Relaxed surfaces of Sc3Os3Ge2B (P-62m)

Miller indices refer to the conventional cell with roughly a = 6.9 Å, c = 3.1 Å. A slab's termination, or an adsorbate's site, needn't be the most stable one. Unless it was free, the lattice is the bulk crystal's, which may come from another functional.

A (0001) slab (4 B, 8 Ge, 12 Os and 12 Sc atoms), relaxed in r2SCAN with the first 18 atoms held:
36
Lattice="6.8582 0 0 -3.4291 5.9394 0 0 0 26.3503" pbc="T T F"
Os 1.63 0 10.722
Os -0.815 1.412 10.722
Ge 3.429 1.98 10.722
Ge 0 3.96 10.722
Os 2.614 4.527 10.722
B 0 0 12.357
Sc 4.249 0 12.357
Sc 1.305 2.26 12.357
Sc -2.124 3.68 12.357
Os 1.63 0 13.993
Os -0.815 1.412 13.993
Ge 3.429 1.98 13.993
Ge 0 3.96 13.993
Os 2.614 4.527 13.993
B 0 0 15.629
Sc 4.249 0 15.629
Sc 1.305 2.26 15.629
Sc -2.124 3.68 15.629
Ge 3.429 1.98 7.173
Ge 0 3.96 7.173
Os 1.644 0 7.688
Os -0.822 1.423 7.688
Os 2.607 4.516 7.688
Sc 4.174 0 9.013
Sc 1.342 2.325 9.013
Sc -2.087 3.614 9.013
B 0 0 9.191
Os 1.642 0 17.231
Os -0.821 1.422 17.231
Os 2.608 4.517 17.231
Ge 3.429 1.98 17.495
Ge 0 3.96 17.495
B 0 0 18.561
Sc 4.464 0 18.974
Sc 1.197 2.074 18.974
Sc -2.232 3.866 18.974

A (10-11) slab (4 B, 8 Ge, 12 Os and 12 Sc atoms), relaxed in r2SCAN with the first 14 atoms held:
36
Lattice="6.8582 0 0 3.4291 6.7808 0 0 0 26.0197" pbc="T T F"
Os 6.043 0.342 10.997
Ge 6.858 6.625 11.271
Sc 4.249 2.368 11.748
B 6.858 2.368 11.748
Ge 3.429 4.891 12.226
Os 6.043 4.394 12.5
Sc 1.305 0.388 12.839
Os 1.63 3.157 13.181
Sc 8.163 5.925 13.524
Os 6.043 1.92 13.862
Ge 3.429 1.423 14.136
Sc 4.249 3.946 14.614
B 6.858 3.946 14.614
Ge 3.429 6.469 15.091
Sc 8.024 2.491 7.78
Os 4.883 6.629 7.842
Ge 6.909 5.023 8.035
Os 9.498 5.602 8.361
Sc 4.213 0.754 8.811
B 6.78 0.838 9.048
Ge 3.487 3.303 9.007
Os 6.05 2.832 9.66
Sc 4.844 5.451 10.028
Os 1.657 1.552 10.306
Sc 8.188 4.329 10.566
Os 6.012 6.018 15.264
Sc 1.349 1.977 15.766
Os 8.483 4.767 15.995
Sc 4.873 0.776 16.525
Os 6.059 3.555 16.701
B 6.775 5.622 17.196
Ge 3.504 3.105 17.313
Sc 4.292 5.662 17.535
Os 2.606 0.764 17.867
Ge 7.003 1.512 18.219
Sc 8.031 4.001 18.455

A (11-21) slab (5 B, 10 Ge, 15 Os and 15 Sc atoms), relaxed in r2SCAN with the first 13 atoms held:
45
Lattice="7.5985 0 0 -1.6865 7.409 0 0 0 25.6098" pbc="T T F"
Ge 5.912 1.061 11.059
Ge -0.278 6 11.059
Os 2.081 2.608 12.184
B 3.521 4.413 12.242
Sc 0.195 0.245 12.808
Os 5.697 4.876 12.863
Os 3.49 6.637 12.863
Sc 4.699 2.266 13.143
Sc 1.166 5.085 13.143
Ge 2.817 0.356 13.426
Ge -0.278 2.826 13.426
Os 3.49 4.373 14.551
B 4.93 6.178 14.609
Os 5.355 6.711 7.749
B 0.742 0.93 7.793
Sc 3.156 3.955 8.061
Ge 5.888 4.224 8.237
Ge 2.812 6.679 8.237
Os 2.829 1.289 8.334
Os 0.629 3.045 8.334
Sc 5.884 1.562 8.401
Sc 0.217 6.084 8.401
Os 0.646 0.809 9.979
B 2.096 2.627 9.964
Sc 4.687 5.873 10.321
Os 4.286 3.091 10.452
Os 2.062 4.865 10.452
Sc 3.342 0.426 10.756
Sc -0.326 3.353 10.756
Sc 1.68 2.105 15.061
Os 6.582 1.021 15.224
Os -0.466 6.644 15.224
Sc 6.131 4.059 15.489
Sc 2.597 6.879 15.489
Ge 4.269 2.148 15.916
Ge 1.146 4.64 15.916
B 0.372 0.466 16.845
Os 4.892 6.131 16.891
Os 2.465 1.036 17.379
Os 0.463 2.634 17.379
Sc 3.159 3.958 17.681
Sc 5.86 1.199 17.969
Sc -0.132 5.98 17.969
Ge 5.838 3.88 18.197
Ge 2.487 6.553 18.197
